Relaxed structures from a DFT study of these cases:
- WF6 adsorbed on a full inhibitor layer of acetic acid (bound by AcOH + OH* → C2H3O2* + H2O; 3.4 per nm²) on amorphous SiO2 with 4.1 OH per nm²
- the reaction WF6 → WF5* + F* at a full inhibitor layer of acetic acid (bound by AcOH + OH* → C2H3O2* + H2O; 3.4 per nm²) on amorphous SiO2 with 4.1 OH per nm²
- the reaction [C2H3O2]* + WF6 → F* + [C2H3O2]WF5 at a full inhibitor layer of acetic acid (bound by AcOH + OH* → C2H3O2* + H2O; 3.4 per nm²) on amorphous SiO2 with 4.1 OH per nm²
- the reaction O-H* + WF6 → O-WF5* + HF at a full inhibitor layer of acetic acid (bound by AcOH + OH* → C2H3O2* + H2O; 3.4 per nm²) on amorphous SiO2 with 4.1 OH per nm²
- WF6 adsorbed on a full inhibitor layer of acetic acid (bound by AcOH + OH* → C2H3O2* + H2O; 3.4 per nm²), less one molecule per cell, on amorphous SiO2 with 4.1 OH per nm²
- the reaction [C2H3O2]* + WF6 → F* + [C2H3O2]WF5 at a full inhibitor layer of acetic acid (bound by AcOH + OH* → C2H3O2* + H2O; 3.4 per nm²), less one molecule per cell, on amorphous SiO2 with 4.1 OH per nm²
- the reaction O-H* + WF6 → O-WF5* + HF at a full inhibitor layer of acetic acid (bound by AcOH + OH* → C2H3O2* + H2O; 3.4 per nm²), less one molecule per cell, on amorphous SiO2 with 4.1 OH per nm²
- the reaction WF6 → WF5* + F* at a full inhibitor layer of acetic acid (bound by AcOH + OH* → C2H3O2* + H2O; 3.4 per nm²), less one molecule per cell, on amorphous SiO2 with 4.1 OH per nm²

They can include metastable forms and reference structures, such as a clean host or a free molecule. Learned potentials proposed many of the starting structures, and made any amorphous part.

A slab (C10F6H22O65Si29W), relaxed in r2SCAN+rVV10 with the first 34 atoms held:
133
Lattice="12.0481 0 0 -0.1842 12.0409 0 0 0 30" pbc="T T F"
H 6.495 8.504 6
H 1.397 2.37 6.221
H 5.891 4.253 6.189
H 11.44 11.547 6.235
O 0.269 11.591 6.618
O 0.771 2.226 6.933
O 8.161 3.645 7.092
H 10.633 4.226 7.212
Si 6.606 3.958 7.436
Si 6.571 8.685 7.449
Si 0.771 0.764 7.654
O 7.192 10.182 7.744
H 2.94 4.14 7.884
Si 9.444 3.98 8.027
O 5.941 2.668 8.148
O 7.549 7.546 8.092
O 5.076 8.57 8.086
O 2.237 0.405 8.21
O 6.488 5.182 8.481
O 9.145 0.083 8.704
O 11.695 0.874 8.784
O 9.067 5.368 8.81
O 3.884 10.753 8.875
O 9.703 2.679 8.951
Si 7.654 6.183 8.968
Si 7.948 10.878 9.001
Si 3.326 0.06 9.346
Si 10.2 1.178 9.301
Si 4.285 9.267 9.312
O 8.806 9.659 9.647
O 2.968 8.441 9.835
O 6.863 11.426 10.101
O 5.329 9.28 10.562
O 2.308 11.819 10.685
Si 2.988 4.307 9.353
Si 5.35 2.519 9.642
O 2.91 5.887 9.609
O 4.459 1.17 9.659
O 4.37 3.751 9.987
O 1.78 3.571 10.152
O 7.288 6.455 10.508
O 6.608 2.615 10.648
Si 2.818 7.074 10.674
O 10.423 1.147 10.901
Si 9.176 9.436 11.229
O 1.419 6.952 11.502
O 11.695 3.399 11.599
O 10.668 9.945 11.553
Si 1.268 3.38 11.678
O 4.11 7.097 11.666
Si 7.145 11.52 11.704
O 8.995 7.913 11.757
O 8.07 0.88 11.931
Si 7.592 2.425 11.909
Si 10.472 2.4 11.933
O 9.044 3.192 11.854
Si 5.021 8.428 11.939
Si 7.657 7.012 11.967
Si 2.004 0.313 12.13
O 8.128 10.314 12.086
O 1.835 1.941 12.219
O 0.406 11.659 12.448
O 6.433 7.921 12.539
O 1.71 4.655 12.626
O 5.936 11.512 12.78
Si 1.172 6.189 12.928
O 4.151 9.387 12.884
Si 11.367 10.563 12.881
O 7.901 5.765 12.967
O 2.917 11.813 13.187
O 6.807 2.74 13.261
O 10.826 1.827 13.41
O 11.684 6.041 13.492
O -0.001 9.29 13.629
O 10.214 11.296 13.782
Si 3.514 10.479 13.889
O 1.766 7.268 14.009
Si 10.151 0.74 14.391
Si 5.969 11.653 14.423
Si 8.091 5.328 14.508
O 8.657 1.24 14.649
Si 1.187 8.696 14.553
O 2.388 9.719 14.72
Si 7.368 2.25 14.778
O 6.156 1.118 14.929
O 8.123 3.781 14.93
Si 11.117 5.584 14.928
O 7.224 10.683 14.894
O 9.548 5.849 14.973
O 4.627 10.942 14.952
H 1.005 1.785 15.097
O 11.528 3.996 15.244
O 6.891 6.158 15.28
O 1.553 4.806 15.386
H 9.483 9.407 15.402
C 0.817 3.852 15.498
O 0.334 11.453 15.646
H 8.08 8.437 15.798
O 10.76 0.705 15.93
C 1.244 2.493 15.891
F 0.606 8.545 16.006
H 2.314 2.49 16.079
H 4.406 6.45 16.122
C 8.67 9.296 16.124
C 7.818 10.528 16.098
H 9.211 3.395 16.278
O 11.579 6.35 16.313
C 11.524 11.885 16.373
C 6.429 5.972 16.549
O 7.199 2.335 16.629
H 5.386 7.829 16.579
H 0.696 2.192 16.783
C 5.197 6.777 16.801
O 7.677 11.302 17.011
H 9.073 9.128 17.118
O 9.222 3.109 17.224
O 6.973 5.237 17.331
C 8.058 2.607 17.496
H 4.874 6.658 17.831
C 11.377 11.586 17.827
H 10.363 11.234 18.023
F 0.096 4.58 18.145
W 11.694 6.386 18.143
F 1.432 6.842 18.142
H 0.063 10.846 18.133
F 9.901 5.944 18.287
F 11.232 8.168 18.3
H 11.689 0.468 18.398
C 7.767 2.336 18.918
H 7.436 1.302 19.014
H 6.941 2.987 19.212
H 8.633 2.537 19.54
F 11.768 6.271 19.996

A slab (C10H22O65Si29), relaxed in r2SCAN+rVV10 with the first 34 atoms held:
126
Lattice="12.0481 0 0 -0.1842 12.0409 0 0 0 27.5" pbc="T T F"
H 6.495 8.504 6
H 1.397 2.37 6.221
H 5.891 4.253 6.189
H 11.44 11.547 6.235
O 0.269 11.591 6.618
O 0.771 2.226 6.933
O 8.161 3.645 7.092
H 10.633 4.226 7.212
Si 6.606 3.958 7.436
Si 6.571 8.685 7.449
Si 0.771 0.764 7.654
O 7.192 10.182 7.743
H 2.94 4.14 7.884
Si 9.444 3.98 8.027
O 5.941 2.668 8.148
O 7.549 7.546 8.092
O 5.076 8.57 8.086
O 2.237 0.405 8.21
O 6.488 5.182 8.481
O 9.145 0.083 8.704
O 11.695 0.874 8.784
O 9.067 5.368 8.81
O 3.884 10.753 8.875
O 9.703 2.679 8.951
Si 7.654 6.183 8.968
Si 7.948 10.878 9
Si 3.326 0.06 9.347
Si 10.2 1.178 9.301
Si 4.285 9.267 9.312
O 8.806 9.659 9.647
O 2.968 8.441 9.835
O 6.863 11.426 10.101
O 5.329 9.28 10.562
O 2.308 11.819 10.685
Si 3.003 4.297 9.329
O 3.001 5.891 9.473
O 4.472 1.164 9.66
Si 5.352 2.52 9.655
O 4.374 3.749 9.989
O 1.796 3.575 10.135
O 7.309 6.458 10.517
Si 2.843 7.025 10.584
O 6.544 2.649 10.758
O 10.335 1.104 10.909
Si 9.201 9.482 11.215
O 1.407 6.783 11.301
O 10.688 10.002 11.486
O 11.747 3.278 11.57
O 4.132 7.038 11.586
Si 1.32 3.308 11.665
O 9.013 7.97 11.733
Si 7.104 11.488 11.712
O 9.05 3.181 11.764
Si 10.464 2.373 11.922
Si 4.975 8.403 11.928
Si 7.6 2.472 11.964
Si 7.676 7.082 11.952
Si 2 0.285 12.136
O 7.898 0.889 12.077
O 8.193 10.381 12.091
O 1.974 1.919 12.215
O 0.306 11.821 12.303
O 6.413 7.946 12.52
O 1.753 4.572 12.612
O 5.873 11.262 12.741
Si 1.211 6.103 12.775
Si 11.417 10.622 12.787
O 4.009 9.243 12.907
O 7.999 5.921 13.017
O 2.753 11.586 13.225
O 10.734 1.837 13.421
O 7.053 2.886 13.44
O 11.747 6.067 13.39
O 0.221 9.381 13.369
O 1.946 7.226 13.706
H 5.412 5.328 13.778
O 10.334 11.262 13.843
Si 3.354 10.28 13.973
Si 10.22 0.709 14.438
Si 1.145 8.491 14.36
Si 5.881 11.386 14.38
Si 8.531 5.716 14.527
Si 7.321 1.954 14.748
O 9.17 4.245 14.663
H 4.09 6.107 14.697
O 6.115 0.894 14.783
O 8.692 1.091 14.795
C 5.06 5.624 14.769
Si 11.281 6.513 14.892
O 9.699 6.809 14.874
O 2.273 9.501 14.906
O 7.165 10.511 14.928
O 4.521 10.776 14.96
O 0.97 0.297 15.233
H 4.98 4.707 15.357
C 6.053 6.537 15.409
O 0.082 7.812 15.397
O 1.59 4.926 15.513
H 9.371 3.925 15.57
O 7.303 5.967 15.569
H 9.392 9.549 15.719
O 5.84 7.64 15.819
O 10.939 0.767 15.93
O 11.488 5.308 16.016
C 0.174 0.378 16.134
O 7.146 2.82 16.131
C 0.622 4.672 16.187
C 7.582 10.554 16.223
H 8.155 8.55 16.46
C 8.63 9.533 16.499
O 7.131 11.343 17.017
O 9.118 3.19 17.129
C 7.947 2.89 17.212
H 11.705 3.063 17.186
H 1.459 3.05 17.272
C 0.562 3.664 17.285
H 9.063 9.698 17.482
C 0.446 0.041 17.563
H 1.333 12.005 17.73
H 11.845 11.115 17.774
H 12.035 0.77 18.229
H 0.487 4.19 18.239
H 6.962 1.511 18.442
C 7.229 2.571 18.475
H 6.299 3.137 18.522
H 7.856 2.778 19.337

A slab (C10F6H22O65Si29W), relaxed in r2SCAN+rVV10 with the first 34 atoms held:
133
Lattice="12.0481 0 0 -0.1842 12.0409 0 0 0 30" pbc="T T F"
H 6.495 8.504 6
H 1.397 2.37 6.221
H 5.891 4.253 6.189
H 11.44 11.547 6.235
O 0.269 11.591 6.618
O 0.771 2.226 6.933
O 8.161 3.645 7.092
H 10.633 4.226 7.212
Si 6.606 3.958 7.436
Si 6.571 8.685 7.449
Si 0.771 0.764 7.654
O 7.192 10.182 7.744
H 2.94 4.14 7.884
Si 9.444 3.98 8.027
O 5.941 2.668 8.148
O 7.549 7.546 8.092
O 5.076 8.57 8.086
O 2.237 0.405 8.21
O 6.488 5.182 8.481
O 9.145 0.083 8.704
O 11.695 0.874 8.784
O 9.067 5.368 8.81
O 3.884 10.753 8.875
O 9.703 2.679 8.951
Si 7.654 6.183 8.968
Si 7.948 10.878 9.001
Si 3.326 0.06 9.346
Si 10.2 1.178 9.301
Si 4.285 9.267 9.312
O 8.806 9.659 9.647
O 2.968 8.441 9.835
O 6.863 11.426 10.101
O 5.329 9.28 10.562
O 2.308 11.819 10.685
Si 3 4.295 9.329
O 2.987 5.888 9.488
O 4.472 1.165 9.658
Si 5.353 2.52 9.657
O 4.372 3.749 9.99
O 1.79 3.565 10.125
O 7.303 6.456 10.517
Si 2.834 7.03 10.59
O 6.538 2.646 10.768
O 10.337 1.097 10.905
Si 9.197 9.475 11.217
O 1.4 6.804 11.316
O 10.684 9.987 11.494
O 11.74 3.279 11.567
O 4.125 7.046 11.592
Si 1.311 3.307 11.655
O 9.003 7.963 11.736
Si 7.106 11.486 11.712
O 9.053 3.176 11.751
Si 10.463 2.364 11.921
Si 4.971 8.411 11.932
Si 7.608 2.462 11.963
Si 7.664 7.078 11.955
Si 1.991 0.288 12.132
O 7.913 0.882 12.07
O 8.188 10.373 12.093
O 1.969 1.923 12.211
O 0.297 11.821 12.285
O 6.405 7.945 12.523
O 1.749 4.578 12.592
O 5.875 11.278 12.744
Si 1.207 6.107 12.783
Si 11.429 10.611 12.785
O 4.005 9.26 12.901
O 7.985 5.911 13.017
O 2.743 11.593 13.221
O 0.265 9.38 13.343
O 10.739 1.812 13.41
H 4.582 5.567 13.436
O 11.743 6.076 13.398
O 7.085 2.867 13.45
O 1.955 7.21 13.728
O 10.358 11.24 13.861
Si 3.351 10.294 13.971
C 4.574 4.962 14.34
Si 10.248 0.692 14.447
H 3.715 4.29 14.353
H 5.479 4.353 14.383
Si 1.162 8.494 14.363
Si 5.885 11.389 14.385
O 9.295 4.209 14.541
Si 8.606 5.66 14.475
O 6.144 0.891 14.808
O 8.72 1.072 14.81
Si 7.357 1.939 14.767
Si 11.29 6.532 14.902
O 9.7 6.802 14.869
O 2.287 9.503 14.913
O 7.138 10.47 14.928
O 4.511 10.803 14.953
O 1.005 0.344 15.189
H 9.484 3.867 15.444
O 1.546 4.862 15.425
O 0.071 7.845 15.387
C 4.518 5.805 15.536
F 7.435 5.788 15.535
O 4.653 7.076 15.528
H 9.303 9.379 15.784
O 10.983 0.775 15.93
C 0.232 0.423 16.111
O 7.147 2.867 16.104
O 11.507 5.359 16.054
C 0.626 4.69 16.189
C 7.546 10.492 16.234
H 7.977 8.433 16.429
C 8.501 9.386 16.523
O 4.335 5.336 16.71
O 9.14 3.304 17.036
O 7.158 11.323 17.011
C 7.935 3.196 17.143
F 2.633 7.253 17.087
F 4.995 8.907 17.062
H 1.488 3.111 17.31
H 11.734 3.206 17.383
C 0.622 3.765 17.356
C 0.554 0.12 17.537
H 8.897 9.488 17.53
W 4.402 7.246 17.626
H 1.631 0.1 17.678
F 6.207 6.875 17.782
H -0.034 11.171 17.768
H 0.073 0.828 18.208
H 6.376 4.167 18.188
H 0.666 4.361 18.271
C 7.158 3.433 18.388
H 6.659 2.505 18.673
F 4.23 6.025 19.018
F 3.832 8.337 19.016
H 7.813 3.774 19.183

A slab (C8FH19O63Si29), relaxed in r2SCAN+rVV10 with the first 34 atoms held:
120
Lattice="12.0481 0 0 -0.1842 12.0409 0 0 0 30" pbc="T T F"
H 6.495 8.504 6
H 1.397 2.37 6.221
H 5.891 4.253 6.189
H 11.44 11.547 6.235
O 0.269 11.591 6.618
O 0.771 2.226 6.933
O 8.161 3.645 7.092
H 10.633 4.226 7.212
Si 6.606 3.958 7.436
Si 6.571 8.685 7.449
Si 0.771 0.764 7.654
O 7.192 10.182 7.744
H 2.94 4.14 7.884
Si 9.444 3.98 8.027
O 5.941 2.668 8.148
O 7.549 7.546 8.092
O 5.076 8.57 8.086
O 2.237 0.405 8.21
O 6.488 5.182 8.481
O 9.145 0.083 8.704
O 11.695 0.874 8.784
O 9.067 5.368 8.81
O 3.884 10.753 8.875
O 9.703 2.679 8.951
Si 7.654 6.183 8.968
Si 7.948 10.878 9.001
Si 3.326 0.06 9.346
Si 10.2 1.178 9.301
Si 4.285 9.267 9.312
O 8.806 9.659 9.647
O 2.968 8.441 9.835
O 6.863 11.426 10.101
O 5.329 9.28 10.562
O 2.308 11.819 10.685
Si 3.001 4.296 9.329
O 2.989 5.89 9.476
O 4.472 1.165 9.659
Si 5.352 2.522 9.656
O 4.374 3.751 9.986
O 1.794 3.567 10.13
O 7.311 6.456 10.52
Si 2.841 7.026 10.586
O 6.542 2.647 10.761
O 10.336 1.103 10.908
Si 9.2 9.476 11.215
O 1.408 6.793 11.313
O 10.69 9.991 11.484
O 11.744 3.281 11.569
O 4.133 7.038 11.582
Si 1.318 3.31 11.662
O 9.006 7.967 11.738
Si 7.109 11.489 11.71
O 9.05 3.181 11.761
Si 10.464 2.373 11.92
Si 4.974 8.399 11.925
Si 7.6 2.472 11.965
Si 7.668 7.079 11.959
Si 2 0.288 12.134
O 7.904 0.888 12.072
O 8.197 10.382 12.091
O 1.968 1.919 12.212
O 0.309 11.813 12.299
O 6.413 7.955 12.521
O 1.754 4.572 12.604
O 5.881 11.267 12.746
Si 1.223 6.103 12.785
Si 11.424 10.611 12.78
O 4.008 9.249 12.9
O 7.994 5.923 13.03
O 2.76 11.597 13.225
O 10.739 1.829 13.416
O 7.061 2.875 13.447
O 11.758 6.069 13.404
O 0.233 9.373 13.362
O 1.958 7.225 13.716
O 10.343 11.25 13.84
Si 3.355 10.286 13.964
Si 10.229 0.698 14.43
Si 1.156 8.491 14.359
Si 5.886 11.386 14.381
Si 8.576 5.701 14.51
O 9.22 4.232 14.62
O 6.127 0.887 14.806
O 8.699 1.071 14.788
Si 7.334 1.947 14.753
Si 11.296 6.519 14.904
O 9.712 6.817 14.872
O 2.279 9.509 14.904
O 7.162 10.495 14.935
O 4.53 10.762 14.957
O 0.976 0.294 15.226
O 0.092 7.823 15.405
H 9.416 3.905 15.526
O 1.565 4.896 15.489
F 7.416 5.924 15.56
H 9.47 9.642 15.702
O 10.945 0.754 15.926
O 11.485 5.327 16.042
C 0.183 0.375 16.129
O 7.195 2.813 16.137
C 0.61 4.66 16.185
C 7.615 10.554 16.216
H 8.279 8.548 16.362
C 8.693 9.553 16.464
O 7.171 11.331 17.024
O 9.188 3.191 17.087
C 8.021 2.881 17.198
H 11.697 3.041 17.165
H 1.449 3.037 17.265
C 0.549 3.646 17.278
H 9.103 9.686 17.461
C 0.462 0.049 17.559
H 1.35 12.02 17.722
H 11.867 11.123 17.78
H 0.004 0.781 18.222
H 0.461 4.163 18.236
H 7.07 1.488 18.44
C 7.342 2.547 18.478
H 6.415 3.116 18.56
H 7.998 2.742 19.322

A molecule (C2F5H3O2W), relaxed in r2SCAN+rVV10:
13
C2F5H3O2W
C 0.284 -0.043 -2.364
C 0.096 -0.029 -0.9
O 1.062 -0.163 -0.083
O -1.036 0.119 -0.343
H -0.654 0.156 -2.873
H 0.671 -1.021 -2.657
H 1.036 0.697 -2.637
W -0.202 0.035 1.636
F -0.473 -0.38 3.421
F -0.406 -1.761 1.289
F -1.975 0.508 1.865
F 1.528 0.044 2.29
F 0.069 1.837 1.356

A slab (C8F6H20O64Si29W), relaxed in r2SCAN+rVV10 with the first 34 atoms held:
128
Lattice="12.0481 0 0 -0.1842 12.0409 0 0 0 27.5" pbc="T T F"
H 6.495 8.504 6
H 1.397 2.37 6.221
H 5.891 4.253 6.189
H 11.44 11.547 6.235
O 0.269 11.591 6.618
O 0.771 2.226 6.933
O 8.161 3.645 7.092
H 10.633 4.226 7.212
Si 6.606 3.958 7.436
Si 6.571 8.685 7.449
Si 0.771 0.764 7.654
O 7.192 10.182 7.743
H 2.94 4.14 7.884
Si 9.444 3.98 8.027
O 5.941 2.668 8.148
O 7.549 7.546 8.092
O 5.076 8.57 8.086
O 2.237 0.405 8.21
O 6.488 5.182 8.481
O 9.145 0.083 8.704
O 11.695 0.874 8.784
O 9.067 5.368 8.81
O 3.884 10.753 8.875
O 9.703 2.679 8.951
Si 7.654 6.183 8.968
Si 7.948 10.878 9
Si 3.326 0.06 9.347
Si 10.2 1.178 9.301
Si 4.285 9.267 9.312
O 8.806 9.659 9.647
O 2.968 8.441 9.835
O 6.863 11.426 10.101
O 5.329 9.28 10.562
O 2.308 11.819 10.685
Si 3.003 4.306 9.332
O 3.003 5.9 9.473
O 4.47 1.167 9.663
Si 5.353 2.524 9.657
O 4.372 3.752 9.985
O 1.799 3.605 10.162
O 7.311 6.47 10.513
Si 2.844 7.027 10.59
O 6.54 2.665 10.763
O 10.338 1.1 10.905
Si 9.207 9.492 11.216
O 1.411 6.773 11.317
O 10.689 10.029 11.484
O 11.748 3.275 11.577
O 4.132 7.04 11.593
Si 1.317 3.319 11.686
O 9.019 7.978 11.736
Si 7.106 11.491 11.712
O 9.055 3.18 11.756
Si 10.464 2.363 11.929
Si 7.68 7.089 11.949
Si 4.98 8.404 11.927
Si 7.603 2.479 11.963
Si 2.012 0.297 12.131
O 7.891 0.895 12.061
O 8.201 10.391 12.093
O 1.99 1.93 12.221
O 0.318 11.852 12.339
O 6.418 7.953 12.516
O 1.737 4.569 12.667
O 5.881 11.259 12.748
Si 1.202 6.109 12.796
Si 11.433 10.629 12.787
O 4.007 9.252 12.895
O 7.988 5.911 12.998
O 2.753 11.602 13.239
O 0.283 9.387 13.296
O 10.74 1.814 13.412
O 7.071 2.886 13.449
O 11.747 6.065 13.433
O 1.942 7.218 13.735
O 10.4 11.254 13.887
H 5.093 5.346 13.991
Si 3.364 10.282 13.968
Si 1.146 8.509 14.349
Si 5.903 11.376 14.389
Si 10.265 0.705 14.482
Si 8.547 5.685 14.493
O 9.264 4.243 14.582
Si 7.351 1.93 14.739
O 6.133 0.886 14.792
O 8.7 1.052 14.754
F 3.586 2.069 14.842
O 9.657 6.832 14.843
Si 11.246 6.57 14.908
O 2.28 9.509 14.899
O 7.182 10.498 14.931
C 4.963 5.645 15.037
O 4.527 10.782 14.956
H 4.029 6.186 15.153
C 6.124 6.492 15.434
O 0.028 7.896 15.363
H 9.55 3.914 15.451
O 7.297 5.761 15.538
H 4.953 4.726 15.625
F 1.267 2.685 15.727
O 6.108 7.664 15.67
F 2.016 0.19 15.828
H 9.497 9.718 15.767
O 11.045 0.811 15.893
O 7.191 2.801 16.132
O 11.427 5.452 16.119
O 1.619 5.491 16.156
C 7.606 10.573 16.228
W 2.711 1.779 16.426
H 8.301 8.601 16.404
H 10.67 1.467 16.494
C 8.705 9.609 16.509
C 0.583 5.208 16.7
O 9.242 2.973 17.03
O 7.118 11.349 17.01
F 4.138 0.867 17.129
F 3.436 3.336 17.1
C 8.03 2.969 17.158
H 9.09 9.766 17.512
F 1.773 1.597 18.004
H 11.828 3.712 17.981
C 0.428 4.586 18.047
H 6.558 3.945 18.325
C 7.312 3.166 18.446
H 1.398 4.322 18.456
H 6.78 2.241 18.685
H -0.071 5.3 18.706
H 8.007 3.419 19.24

A slab (C8F6H20O64Si29W), relaxed in r2SCAN+rVV10 with the first 34 atoms held:
128
Lattice="12.0481 0 0 -0.1842 12.0409 0 0 0 27.5" pbc="T T F"
H 6.495 8.504 6
H 1.397 2.37 6.221
H 5.891 4.253 6.189
H 11.44 11.547 6.235
O 0.269 11.591 6.618
O 0.771 2.226 6.933
O 8.161 3.645 7.092
H 10.633 4.226 7.212
Si 6.606 3.958 7.436
Si 6.571 8.685 7.449
Si 0.771 0.764 7.654
O 7.192 10.182 7.743
H 2.94 4.14 7.884
Si 9.444 3.98 8.027
O 5.941 2.668 8.148
O 7.549 7.546 8.092
O 5.076 8.57 8.086
O 2.237 0.405 8.21
O 6.488 5.182 8.481
O 9.145 0.083 8.704
O 11.695 0.874 8.784
O 9.067 5.368 8.81
O 3.884 10.753 8.875
O 9.703 2.679 8.951
Si 7.654 6.183 8.968
Si 7.948 10.878 9
Si 3.326 0.06 9.347
Si 10.2 1.178 9.301
Si 4.285 9.267 9.312
O 8.806 9.659 9.647
O 2.968 8.441 9.835
O 6.863 11.426 10.101
O 5.329 9.28 10.562
O 2.308 11.819 10.685
Si 3 4.297 9.325
O 3.003 5.892 9.464
O 4.471 1.164 9.663
Si 5.349 2.523 9.654
O 4.367 3.749 9.987
O 1.79 3.571 10.123
O 7.318 6.457 10.524
Si 2.844 7.022 10.578
O 6.537 2.664 10.755
O 10.337 1.104 10.905
Si 9.202 9.486 11.219
O 1.409 6.776 11.291
O 10.685 10.016 11.503
O 11.739 3.285 11.559
O 4.134 7.036 11.581
Si 1.311 3.311 11.653
O 9.008 7.976 11.744
Si 7.106 11.492 11.711
O 9.042 3.186 11.754
Si 10.457 2.376 11.917
Si 4.972 8.402 11.918
Si 7.595 2.477 11.958
Si 7.673 7.084 11.965
Si 2.006 0.288 12.134
O 7.893 0.896 12.05
O 8.195 10.387 12.095
O 1.963 1.919 12.208
O 0.327 11.806 12.363
O 6.408 7.957 12.522
O 1.766 4.567 12.597
Si 1.229 6.1 12.77
Si 11.411 10.61 12.819
O 5.883 11.265 12.754
O 3.999 9.253 12.886
O 7.981 5.94 13.053
O 2.757 11.618 13.254
O 10.734 1.829 13.4
O 7.033 2.872 13.436
O 11.765 6.059 13.38
O 0.2 9.351 13.386
O 1.968 7.235 13.684
O 10.372 11.27 13.892
Si 3.358 10.283 13.961
H 5.591 4.837 14.083
H 5.173 6.519 14.342
Si 1.148 8.472 14.363
Si 5.891 11.383 14.392
Si 10.238 0.726 14.467
Si 8.561 5.698 14.54
O 9.193 4.214 14.582
O 8.668 1.053 14.721
Si 7.321 1.934 14.739
O 6.098 0.889 14.806
C 5.216 5.542 14.827
Si 11.318 6.467 14.899
O 9.737 6.774 14.892
O 2.267 9.512 14.887
O 7.153 10.491 14.961
O 4.534 10.743 14.956
H 4.222 5.254 15.159
H 9.479 3.872 15.45
O 0.124 7.758 15.412
O 1.647 4.987 15.459
O 7.444 5.949 15.7
H 9.429 9.521 15.714
O 11.013 0.877 15.877
O 11.533 5.226 15.983
C 6.142 5.62 15.996
O 7.201 2.811 16.125
C 0.705 4.647 16.134
C 7.668 10.591 16.224
H 8.172 8.545 16.445
H 10.583 1.484 16.494
C 8.666 9.518 16.493
F -0.094 10.417 16.549
H 0.57 2.613 16.634
F 2.04 11.816 16.936
O 9.258 2.921 17.006
O 7.329 11.458 16.988
O 5.835 5.466 17.143
C 8.052 2.85 17.168
C 0.727 3.563 17.156
H 9.114 9.662 17.471
H 1.708 3.528 17.625
F 1.918 9.317 17.789
H 11.983 3.686 17.89
W 0.923 10.841 18.021
F 0.135 0.323 18.37
C 7.362 2.83 18.479
H 6.653 3.66 18.507
H 6.791 1.903 18.552
F 11.782 9.907 19.071
H 8.081 2.904 19.287
F 1.97 11.221 19.486

A slab (C8F6H20O64Si29W), relaxed in r2SCAN+rVV10 with the first 34 atoms held:
128
Lattice="12.0481 0 0 -0.1842 12.0409 0 0 0 27.5" pbc="T T F"
H 6.495 8.504 6
H 1.397 2.37 6.221
H 5.891 4.253 6.189
H 11.44 11.547 6.235
O 0.269 11.591 6.618
O 0.771 2.226 6.933
O 8.161 3.645 7.092
H 10.633 4.226 7.212
Si 6.606 3.958 7.436
Si 6.571 8.685 7.449
Si 0.771 0.764 7.654
O 7.192 10.182 7.743
H 2.94 4.14 7.884
Si 9.444 3.98 8.027
O 5.941 2.668 8.148
O 7.549 7.546 8.092
O 5.076 8.57 8.086
O 2.237 0.405 8.21
O 6.488 5.182 8.481
O 9.145 0.083 8.704
O 11.695 0.874 8.784
O 9.067 5.368 8.81
O 3.884 10.753 8.875
O 9.703 2.679 8.951
Si 7.654 6.183 8.968
Si 7.948 10.878 9
Si 3.326 0.06 9.347
Si 10.2 1.178 9.301
Si 4.285 9.267 9.312
O 8.806 9.659 9.647
O 2.968 8.441 9.835
O 6.863 11.426 10.101
O 5.329 9.28 10.562
O 2.308 11.819 10.685
Si 3 4.305 9.332
O 2.992 5.899 9.476
O 4.47 1.168 9.665
Si 5.353 2.526 9.659
O 4.371 3.754 9.983
O 1.796 3.602 10.161
O 7.302 6.474 10.509
Si 2.843 7.028 10.592
O 6.535 2.668 10.771
O 10.333 1.096 10.906
Si 9.21 9.489 11.214
O 1.412 6.783 11.326
O 10.697 10.017 11.478
O 11.741 3.271 11.57
O 4.134 7.04 11.589
Si 1.309 3.318 11.683
O 9.016 7.977 11.733
Si 7.111 11.49 11.711
O 9.051 3.178 11.769
Si 10.46 2.359 11.929
Si 7.68 7.083 11.946
Si 4.984 8.398 11.925
Si 7.597 2.48 11.975
Si 2.012 0.298 12.13
O 7.886 0.896 12.06
O 8.211 10.394 12.093
O 1.983 1.929 12.221
O 0.321 11.845 12.338
O 6.423 7.953 12.521
O 1.721 4.568 12.666
Si 1.197 6.11 12.798
Si 11.441 10.617 12.78
O 5.892 11.247 12.755
O 4.011 9.248 12.897
O 8.024 5.895 12.972
O 2.756 11.606 13.239
O 0.295 9.377 13.29
O 10.74 1.812 13.412
O 11.739 6.075 13.434
O 7.074 2.873 13.467
O 1.939 7.203 13.754
O 10.406 11.24 13.879
Si 3.361 10.282 13.962
Si 1.149 8.502 14.355
Si 5.905 11.371 14.391
Si 10.276 0.692 14.477
Si 8.52 5.743 14.493
O 8.704 1.015 14.743
O 9.146 4.271 14.692
O 6.147 0.873 14.807
Si 7.37 1.921 14.756
F 3.622 2.081 14.764
O 9.655 6.862 14.838
Si 11.243 6.579 14.912
O 2.282 9.509 14.9
O 7.161 10.466 14.963
O 4.529 10.769 14.957
O 7.154 6.082 15.372
O 0.022 7.905 15.369
H 9.485 4.03 15.569
F 1.327 2.746 15.704
H 9.554 9.812 15.787
F 2.097 0.254 15.876
O 11.064 0.788 15.883
O 11.41 5.439 16.095
O 7.247 2.763 16.168
C 7.628 10.581 16.239
H 8.417 8.612 16.343
W 2.798 1.872 16.386
O 1.586 5.58 16.367
H 10.679 1.435 16.49
C 8.751 9.638 16.505
C 7.086 5.944 16.713
C 0.517 5.223 16.785
H 4.98 5.675 16.798
F 3.543 3.455 16.964
H 5.502 7.337 16.954
O 7.162 11.368 17.024
F 4.244 0.989 17.093
O 9.303 2.743 17.071
C 8.098 2.715 17.216
C 5.743 6.314 17.248
O 8.032 5.561 17.363
H 9.113 9.765 17.521
H 11.709 3.628 17.903
F 1.911 1.745 18
C 0.253 4.526 18.078
H 5.729 6.219 18.329
C 7.39 2.612 18.519
H 6.563 3.32 18.549
H 6.966 1.605 18.579
H 1.188 4.286 18.574
H 11.695 5.178 18.711
H 8.079 2.782 19.34
